Relaxed structures: P63/mmc C(0001) on P63/mmc MnAs(10-11)

18 cells of C(0001) on 4 of MnAs(10-11), with [11-20] along [1-210]; the film is strained by +2.5% and +1.4% in the plane and +0.4% along its normal. The learned potential PET-MAD placed the film on the substrate, for up to three pairs of terminations. DFT then relaxed up to 6 Å on each side of the interface, with the rest of the substrate held and the rest of the film rigid, and the same atoms of each slab alone.

The interface (As40C144Mn40), relaxed in r2SCAN+rVV10:
224
Lattice="-7.472 0 0 0 -13.0838 0 0 0 38.4" pbc="T T F"
As -3.736 -12.241 6.565
As 0 -12.241 6.565
As -5.604 -5.699 6.565
As -1.868 -5.699 6.565
Mn -5.604 -10.472 6.8
Mn -1.868 -10.472 6.8
Mn -3.736 -3.93 6.8
Mn 0 -3.93 6.8
As -3.736 -8.703 7.034
As 0 -8.703 7.034
As -5.604 -2.161 7.034
As -1.868 -2.161 7.034
Mn -5.604 -12.943 8.206
Mn -1.868 -12.943 8.206
Mn -3.736 -6.401 8.206
Mn 0 -6.401 8.206
As -5.604 -10.64 9.377
As -1.868 -10.64 9.377
As -3.736 -4.098 9.377
As 0 -4.098 9.377
Mn -3.736 -8.872 9.612
Mn 0 -8.872 9.612
Mn -5.604 -2.33 9.612
Mn -1.868 -2.33 9.612
As -5.604 -7.103 9.846
As -1.868 -7.103 9.846
As -3.736 -0.561 9.846
As 0 -0.561 9.846
Mn -3.736 -11.342 11.018
Mn 0 -11.342 11.018
Mn -5.604 -4.801 11.018
Mn -1.868 -4.801 11.018
As -3.736 -9.04 12.189
As 0 -9.04 12.189
As -5.604 -2.498 12.189
As -1.868 -2.498 12.189
Mn -5.604 -7.271 12.424
Mn -1.868 -7.271 12.424
Mn -3.736 -0.73 12.424
Mn 0 -0.73 12.424
As -5.604 -12.044 12.658
As -1.868 -12.044 12.658
As -3.736 -5.503 12.658
As 0 -5.503 12.658
Mn -5.604 -9.742 13.83
Mn -1.868 -9.742 13.83
Mn -3.736 -3.2 13.83
Mn 0 -3.2 13.83
As -1.869 -7.453 14.997
As -5.603 -7.45 14.997
As -3.735 -0.911 14.997
As 0 -0.908 14.997
Mn -5.602 -12.212 15.243
Mn -0.001 -5.67 15.243
Mn -1.869 -12.214 15.254
Mn -3.734 -5.672 15.254
As -3.733 -10.429 15.393
As -0.003 -10.43 15.391
As -5.601 -3.888 15.391
As -1.871 -3.887 15.393
Mn -3.736 -8.157 16.607
Mn -0.001 -8.145 16.606
Mn -5.602 -1.603 16.606
Mn -1.868 -1.615 16.607
As -5.599 -12.356 17.872
As -1.872 -12.4 17.899
Mn -3.713 -10.627 17.911
Mn -0.022 -10.627 17.898
As -3.731 -5.858 17.899
As -0.003 -5.814 17.872
Mn -5.58 -4.085 17.898
Mn -1.891 -4.085 17.911
As -5.607 -8.971 18.219
As -1.864 -8.923 18.23
As -7.468 -2.429 18.219
As -3.739 -2.38 18.231
Mn -5.634 -6.761 19.32
Mn -7.441 -0.219 19.319
Mn -1.839 -6.718 19.402
Mn -3.763 -0.176 19.403
C -7.165 -12.409 21.536
C -5.919 -7.335 21.532
C -5.917 -5.863 21.536
C -7.16 -0.796 21.531
C -4.677 -12.413 21.558
C -2.181 -12.411 21.6
C -5.919 -11.683 21.558
C -3.426 -11.689 21.588
C -0.943 -11.683 21.579
C -5.918 -10.239 21.568
C -3.425 -10.233 21.59
C -0.937 -10.235 21.582
C -7.163 -9.513 21.57
C -4.67 -9.517 21.585
C -2.181 -9.518 21.598
C -7.164 -8.07 21.559
C -4.668 -8.069 21.583
C -2.185 -8.067 21.603
C -3.43 -7.341 21.598
C -0.932 -7.341 21.563
C -3.43 -5.874 21.599
C -0.934 -5.871 21.558
C -7.165 -5.138 21.557
C -4.665 -5.141 21.58
C -2.186 -5.149 21.587
C -7.165 -3.694 21.569
C -4.67 -3.692 21.583
C -2.185 -3.693 21.591
C -5.917 -2.971 21.569
C -3.426 -2.973 21.599
C -0.942 -2.973 21.585
C -5.915 -1.528 21.559
C -3.421 -1.522 21.604
C -0.942 -1.525 21.583
C -4.675 -0.798 21.564
C -2.177 -0.794 21.598
C -7.161 -12.429 24.912
C -4.673 -12.424 24.912
C -2.18 -12.428 24.915
C -7.163 -10.977 24.912
C -4.67 -10.973 24.915
C -2.182 -10.976 24.916
C -5.918 -10.247 24.913
C -3.425 -10.243 24.917
C -0.936 -10.247 24.916
C -5.912 -8.795 24.912
C -3.422 -8.791 24.916
C -0.931 -8.795 24.916
C -7.157 -8.067 24.913
C -4.668 -8.063 24.915
C -2.176 -8.065 24.915
C -7.152 -6.616 24.911
C -4.661 -6.612 24.914
C -2.172 -6.614 24.913
C -5.907 -5.886 24.91
C -3.416 -5.882 24.915
C -0.926 -5.887 24.913
C -5.906 -4.434 24.912
C -3.416 -4.431 24.917
C -0.925 -4.436 24.913
C -7.152 -3.707 24.915
C -4.662 -3.703 24.915
C -2.17 -3.705 24.915
C -7.157 -2.256 24.915
C -4.664 -2.252 24.914
C -2.176 -2.254 24.917
C -5.911 -1.526 24.912
C -3.419 -1.522 24.917
C -0.93 -1.526 24.913
C -5.915 -0.074 24.911
C -3.427 -0.07 24.914
C -0.935 -0.074 24.912
C -7.154 -12.418 28.271
C -4.663 -12.418 28.271
C -2.172 -12.418 28.271
C -5.909 -11.691 28.271
C -3.418 -11.691 28.271
C -0.927 -11.691 28.271
C -5.908 -10.238 28.271
C -3.418 -10.238 28.271
C -0.927 -10.238 28.271
C -7.154 -9.51 28.271
C -4.663 -9.51 28.271
C -2.172 -9.51 28.271
C -7.154 -8.057 28.271
C -4.663 -8.057 28.271
C -2.172 -8.057 28.271
C -5.909 -7.329 28.271
C -3.418 -7.329 28.271
C -0.927 -7.329 28.271
C -5.908 -5.876 28.271
C -3.418 -5.876 28.271
C -0.927 -5.876 28.271
C -7.154 -5.149 28.271
C -4.663 -5.149 28.271
C -2.172 -5.149 28.271
C -7.154 -3.696 28.271
C -4.663 -3.696 28.271
C -2.172 -3.696 28.271
C -5.909 -2.968 28.271
C -3.418 -2.968 28.271
C -0.927 -2.968 28.271
C -5.908 -1.515 28.271
C -3.418 -1.515 28.271
C -0.927 -1.515 28.271
C -7.154 -0.787 28.271
C -4.663 -0.787 28.271
C -2.172 -0.787 28.271
C -7.166 -12.438 31.804
C -4.675 -12.438 31.804
C -2.185 -12.438 31.804
C -7.166 -10.985 31.804
C -4.675 -10.985 31.804
C -2.185 -10.985 31.804
C -5.921 -10.257 31.804
C -3.43 -10.257 31.804
C -0.939 -10.257 31.804
C -5.921 -8.805 31.804
C -3.43 -8.805 31.804
C -0.939 -8.805 31.804
C -7.166 -8.077 31.804
C -4.675 -8.077 31.804
C -2.185 -8.077 31.804
C -7.166 -6.624 31.804
C -4.675 -6.624 31.804
C -2.185 -6.624 31.804
C -5.921 -5.896 31.804
C -3.43 -5.896 31.804
C -0.939 -5.896 31.804
C -5.921 -4.443 31.804
C -3.43 -4.443 31.804
C -0.939 -4.443 31.804
C -7.166 -3.715 31.804
C -4.675 -3.715 31.804
C -2.185 -3.715 31.804
C -7.166 -2.263 31.804
C -4.675 -2.263 31.804
C -2.185 -2.263 31.804
C -5.921 -1.535 31.804
C -3.43 -1.535 31.804
C -0.939 -1.535 31.804
C -5.921 -0.082 31.804
C -3.43 -0.082 31.804
C -0.939 -0.082 31.804

The interface (As40C144Mn40), relaxed in r2SCAN+rVV10:
224
Lattice="-7.472 0 0 0 -13.0838 0 0 0 40.32" pbc="T T F"
Mn -5.604 -8.001 6.826
Mn -1.868 -8.001 6.826
Mn -3.736 -1.459 6.826
Mn 0 -1.459 6.826
As -3.736 -12.241 7.998
As 0 -12.241 7.998
As -5.604 -5.699 7.998
As -1.868 -5.699 7.998
Mn -5.604 -10.472 8.232
Mn -1.868 -10.472 8.232
Mn -3.736 -3.93 8.232
Mn 0 -3.93 8.232
As -3.736 -8.703 8.467
As 0 -8.703 8.467
As -5.604 -2.161 8.467
As -1.868 -2.161 8.467
Mn -5.604 -12.943 9.639
Mn -1.868 -12.943 9.639
Mn -3.736 -6.401 9.639
Mn 0 -6.401 9.639
As -5.604 -10.64 10.81
As -1.868 -10.64 10.81
As -3.736 -4.098 10.81
As 0 -4.098 10.81
Mn -3.736 -8.872 11.044
Mn 0 -8.872 11.044
Mn -5.604 -2.33 11.044
Mn -1.868 -2.33 11.044
As -5.604 -7.103 11.279
As -1.868 -7.103 11.279
As -3.736 -0.561 11.279
As 0 -0.561 11.279
Mn -3.736 -11.342 12.451
Mn 0 -11.342 12.451
Mn -5.604 -4.801 12.451
Mn -1.868 -4.801 12.451
As -3.736 -9.04 13.622
As 0 -9.04 13.622
As -5.604 -2.498 13.622
As -1.868 -2.498 13.622
Mn -5.604 -7.271 13.857
Mn -1.868 -7.271 13.857
Mn -3.736 -0.73 13.857
Mn 0 -0.73 13.857
As -5.604 -12.044 14.091
As -1.868 -12.044 14.091
As -3.736 -5.503 14.091
As 0 -5.503 14.091
Mn -5.603 -9.741 15.209
Mn -1.869 -9.741 15.21
Mn -3.735 -3.199 15.21
Mn -0.001 -3.2 15.209
As -5.604 -7.469 16.467
As -1.868 -7.467 16.465
As -3.736 -0.925 16.465
As 0 -0.927 16.467
Mn -5.606 -12.215 16.688
Mn -1.866 -12.215 16.689
Mn -7.471 -5.673 16.688
Mn -3.737 -5.673 16.688
As -3.736 -10.428 16.812
As 0 -10.427 16.811
As -5.604 -3.886 16.811
As -1.868 -3.886 16.812
Mn -3.733 -8.175 18.138
Mn -0.003 -8.175 18.139
Mn -5.602 -1.635 18.138
Mn -1.87 -1.632 18.137
As -5.604 -12.415 19.225
As -1.869 -12.411 19.229
As -3.734 -5.87 19.227
As -0.002 -5.872 19.227
Mn -7.469 -10.785 19.3
Mn -3.74 -10.783 19.301
Mn -5.606 -4.244 19.301
Mn -1.866 -4.24 19.301
As -5.604 -9.039 19.639
As -1.869 -9.042 19.64
As -3.734 -2.499 19.64
As -0.001 -2.498 19.639
C -5.681 -12.852 22.991
C -3.188 -12.852 22.991
C -0.699 -12.854 22.991
C -6.926 -12.124 22.993
C -4.434 -12.125 22.991
C -1.943 -12.123 22.994
C -6.924 -10.672 22.995
C -4.434 -10.673 22.993
C -1.944 -10.673 22.993
C -5.679 -9.942 23.003
C -3.189 -9.943 22.992
C -0.699 -9.944 22.993
C -5.679 -8.491 23.003
C -3.187 -8.492 22.995
C -0.696 -8.493 22.995
C -6.924 -7.762 22.997
C -4.432 -7.764 22.997
C -1.941 -7.763 22.993
C -6.922 -6.312 22.99
C -4.432 -6.314 22.991
C -1.943 -6.311 22.989
C -5.676 -5.583 22.989
C -3.189 -5.582 22.991
C -0.696 -5.584 22.991
C -5.68 -4.13 22.996
C -3.189 -4.131 22.995
C -0.698 -4.133 22.996
C -6.926 -3.401 23.002
C -4.434 -3.401 23
C -1.943 -3.401 22.991
C -6.921 -1.95 23
C -4.433 -1.95 23
C -1.942 -1.949 22.992
C -5.677 -1.218 22.997
C -3.188 -1.219 22.993
C -0.695 -1.221 22.993
C -5.674 -12.855 26.368
C -0.691 -12.85 26.367
C -3.18 -12.848 26.368
C -5.675 -11.403 26.368
C -3.18 -11.396 26.368
C -0.692 -11.399 26.368
C -6.918 -10.67 26.368
C -4.43 -10.673 26.369
C -1.934 -10.665 26.367
C -6.917 -9.219 26.369
C -4.426 -9.22 26.369
C -1.935 -9.214 26.368
C -5.671 -8.49 26.369
C -3.183 -8.488 26.368
C -0.689 -8.486 26.369
C -5.671 -7.038 26.367
C -3.182 -7.036 26.368
C -0.691 -7.034 26.368
C -6.916 -6.308 26.369
C -4.427 -6.306 26.368
C -1.937 -6.306 26.368
C -6.917 -4.856 26.368
C -4.426 -4.855 26.367
C -1.934 -4.855 26.369
C -5.672 -4.127 26.368
C -3.18 -4.127 26.369
C -0.689 -4.126 26.368
C -5.67 -2.676 26.369
C -3.183 -2.675 26.368
C -0.692 -2.675 26.367
C -6.917 -1.951 26.368
C -4.427 -1.945 26.367
C -1.937 -1.947 26.368
C -6.92 -0.499 26.368
C -4.425 -0.494 26.369
C -1.936 -0.495 26.368
C -5.664 -12.806 29.752
C -3.173 -12.806 29.752
C -0.682 -12.806 29.752
C -6.909 -12.079 29.751
C -4.419 -12.079 29.751
C -1.928 -12.079 29.751
C -6.909 -10.626 29.752
C -4.418 -10.626 29.752
C -1.928 -10.626 29.752
C -5.664 -9.898 29.751
C -3.173 -9.898 29.751
C -0.683 -9.898 29.751
C -5.664 -8.445 29.752
C -3.173 -8.445 29.752
C -0.682 -8.445 29.752
C -6.909 -7.717 29.751
C -4.419 -7.717 29.751
C -1.928 -7.717 29.751
C -6.909 -6.265 29.752
C -4.418 -6.265 29.752
C -1.928 -6.265 29.752
C -5.664 -5.537 29.751
C -3.173 -5.537 29.751
C -0.683 -5.537 29.751
C -5.664 -4.084 29.752
C -3.173 -4.084 29.752
C -0.682 -4.084 29.752
C -6.909 -3.356 29.751
C -4.419 -3.356 29.751
C -1.928 -3.356 29.751
C -6.909 -1.903 29.752
C -4.418 -1.903 29.752
C -1.928 -1.903 29.752
C -5.664 -1.175 29.751
C -3.173 -1.175 29.751
C -0.683 -1.175 29.751
C -5.676 -12.826 33.285
C -3.186 -12.826 33.285
C -0.695 -12.826 33.285
C -5.676 -11.374 33.285
C -3.186 -11.374 33.285
C -0.695 -11.374 33.285
C -6.922 -10.646 33.285
C -4.431 -10.646 33.285
C -1.94 -10.646 33.285
C -6.922 -9.193 33.285
C -4.431 -9.193 33.285
C -1.94 -9.193 33.285
C -5.676 -8.465 33.285
C -3.186 -8.465 33.285
C -0.695 -8.465 33.285
C -5.676 -7.012 33.285
C -3.186 -7.012 33.285
C -0.695 -7.012 33.285
C -6.922 -6.284 33.285
C -4.431 -6.284 33.285
C -1.94 -6.284 33.285
C -6.922 -4.832 33.285
C -4.431 -4.832 33.285
C -1.94 -4.832 33.285
C -5.676 -4.104 33.285
C -3.186 -4.104 33.285
C -0.695 -4.104 33.285
C -5.676 -2.651 33.285
C -3.186 -2.651 33.285
C -0.695 -2.651 33.285
C -6.922 -1.923 33.285
C -4.431 -1.923 33.285
C -1.94 -1.923 33.285
C -6.922 -0.47 33.285
C -4.431 -0.47 33.285
C -1.94 -0.47 33.285
